Relaxed crystal structures

PdIn2I8 (C2/m), relaxed in optB86b-vdW:
{"group": "C2/m", "cell": {"a": 14.186, "b": 8.218, "c": 7.779, "beta": 94.11}, "sites": [["Pd", "2a", 0, 0, 0], ["In", "4i", 0.2149, 0, 0.3428], ["I", "4i", 0.1624, 0, 0.672], ["I", "4i", 0.4027, 0, 0.3184], ["I", "8j", 0.1137, 0.232, 0.132]]}

TlInI2 (Amm2), relaxed in optB86b-vdW:
{"group": "Amm2", "cell": {"a": 4.986, "b": 4.7, "c": 12.856}, "sites": [["In", "2a", 0, 0, 0.395], ["I", "2a", 0, 0, 0.1483], ["Tl", "2b", 0.5, 0, 0.6008], ["I", "2b", 0.5, 0, 0.8656]]}

In2ZrI6 (I4/m), relaxed in optB86b-vdW:
{"group": "I4/m", "cell": {"a": 7.68, "c": 11.794}, "sites": [["Zr", "2a", 0, 0, 0], ["In", "4d", 0, 0.5, 0.25], ["I", "4e", 0, 0, 0.2439], ["I", "8h", 0.319, 0.1885, 0]]}

Ca3InTeI5 (R3m), relaxed in optB86b-vdW:
{"group": "R3m", "cell": {"a": 4.45, "c": 67.701}, "sites": [["Ca", "3a", 0, 0, 0.0265], ["Ca", "3a", 0, 0, 0.8215], ["Ca", "3a", 0, 0, 0.924], ["In", "3a", 0, 0, 0.4147], ["Te", "3a", 0, 0, 0.7203], ["I", "3a", 0, 0, 0.3334], ["I", "3a", 0, 0, 0.1282], ["I", "3a", 0, 0, 0.5141], ["I", "3a", 0, 0, 0.2308], ["I", "3a", 0, 0, 0.6167]]}

Ca3InGeI5 (P3m1), relaxed in optB86b-vdW:
{"group": "P3m1", "cell": {"a": 4.426, "c": 21.793}, "sites": [["Ca", "1a", 0, 0, 0.0836], ["Ca", "1a", 0, 0, 0.4445], ["Ca", "1a", 0, 0, 0.7643], ["In", "1b", "1/3", "2/3", 0.2002], ["Ge", "1c", "2/3", "1/3", 0.1688], ["I", "1b", "1/3", "2/3", 0.0008], ["I", "1b", "1/3", "2/3", 0.3616], ["I", "1c", "2/3", "1/3", 0.5257], ["I", "1b", "1/3", "2/3", 0.6813], ["I", "1c", "2/3", "1/3", 0.8456]]}

Ca3InSnI5 (P3m1), relaxed in optB86b-vdW:
{"group": "P3m1", "cell": {"a": 4.573, "c": 21.57}, "sites": [["Ca", "1a", 0, 0, 0.0836], ["Ca", "1a", 0, 0, 0.4546], ["Ca", "1a", 0, 0, 0.7696], ["In", "1b", "1/3", "2/3", 0.2112], ["Sn", "1c", "2/3", "1/3", 0.1753], ["I", "1b", "1/3", "2/3", 0.0037], ["I", "1b", "1/3", "2/3", 0.3742], ["I", "1c", "2/3", "1/3", 0.5334], ["I", "1b", "1/3", "2/3", 0.6889], ["I", "1c", "2/3", "1/3", 0.8484]]}

Mg2InAsI4 (P3m1), relaxed in optB86b-vdW:
{"group": "P3m1", "cell": {"a": 4.143, "c": 17.473}, "sites": [["Mg", "1a", 0, 0, 0.097], ["Mg", "1b", "1/3", "2/3", 0.7051], ["In", "1b", "1/3", "2/3", 0.2639], ["As", "1c", "2/3", "1/3", 0.1908], ["I", "1b", "1/3", "2/3", 0.0019], ["I", "1b", "1/3", "2/3", 0.4167], ["I", "1a", 0, 0, 0.6095], ["I", "1c", "2/3", "1/3", 0.8025]]}

La4InI5 (C2/m), relaxed in optB86b-vdW:
{"group": "C2/m", "cell": {"a": 19.53, "b": 4.4, "c": 9.278, "beta": 102.62}, "sites": [["In", "2a", 0, 0, 0], ["La", "4i", 0.5056, 0, 0.2393], ["La", "4i", 0.1639, 0, 0.0697], ["I", "2c", 0, 0, 0.5], ["I", "4i", 0.6752, 0, 0.3369], ["I", "4i", 0.6657, 0, 0.8053]]}

Ca2La2InI5 (C2/m), relaxed in optB86b-vdW:
{"group": "C2/m", "cell": {"a": 19.646, "b": 4.513, "c": 9.107, "beta": 104.57}, "sites": [["In", "2a", 0, 0, 0], ["La", "4i", 0.5047, 0, 0.2414], ["Ca", "4i", 0.1608, 0, 0.09], ["I", "2c", 0, 0, 0.5], ["I", "4i", 0.6751, 0, 0.3399], ["I", "4i", 0.6713, 0, 0.8393]]}

InAlI4 (I41/a), relaxed in optB86b-vdW:
{"group": "I4_1/a", "origin": 2, "cell": {"a": 7.459, "c": 17.425}, "sites": [["Al", "4a", 0, 0.25, 0.125], ["In", "4b", 0, 0.25, 0.625], ["I", "16f", 0.1474, 0.0014, 0.2056]]}

Sr3InGeI5 (P3m1), relaxed in optB86b-vdW:
{"group": "P3m1", "cell": {"a": 4.587, "c": 22.238}, "sites": [["Sr", "1a", 0, 0, 0.0865], ["Sr", "1a", 0, 0, 0.4474], ["Sr", "1a", 0, 0, 0.7673], ["In", "1b", "1/3", "2/3", 0.2041], ["Ge", "1c", "2/3", "1/3", 0.1762], ["I", "1b", "1/3", "2/3", 0.0007], ["I", "1b", "1/3", "2/3", 0.3616], ["I", "1c", "2/3", "1/3", 0.5316], ["I", "1b", "1/3", "2/3", 0.6814], ["I", "1c", "2/3", "1/3", 0.8514]]}
